Relaxed structures from a DFT study of the gas-phase reaction SiCl3(CH2CH2CH3) + Si(OH)(OSiH3)3 → Si(OSiH3)3(OSiCl2(CH2CH2CH3)) + HCl; second reactant: a molecular model of a lone silanol, surface modeled: silica

They can include metastable forms and fragments. Learned potentials proposed many of the starting structures.

The reactants' complex (3 C, 3 Cl, 17 H, 4 O and 5 Si atoms, singlet), relaxed in ωB97X-D3(BJ):
32
pbc="F F F"
C 2.722 -3.206 -0.77
H 3.694 -3.454 -0.315
H 2.466 -4.009 -1.48
H 2.846 -2.276 -1.348
C 1.636 -3.046 0.294
H 1.556 -3.97 0.889
H 1.929 -2.251 1.001
C 0.267 -2.708 -0.315
H -0.082 -3.519 -0.976
H 0.324 -1.793 -0.929
Si -1.041 -2.418 0.944
Cl -0.567 -0.832 2.137
Cl -1.288 -4.039 2.15
Cl -2.853 -2.033 0.075
O -0.973 0.33 -1.347
H -1.776 -0.197 -1.424
Si -1.118 1.756 -0.56
O 0.266 2.036 0.234
Si 1.752 1.415 0.543
H 1.909 0.088 -0.1
H 2.773 2.345 -0.001
H 1.934 1.286 2.009
O -1.344 2.972 -1.609
Si -0.411 4.224 -2.118
H -0.283 5.242 -1.044
H -1.065 4.83 -3.302
H 0.944 3.739 -2.49
O -2.38 1.695 0.445
Si -2.848 1.899 2.003
H -3.755 3.072 2.079
H -1.666 2.135 2.871
H -3.572 0.686 2.452
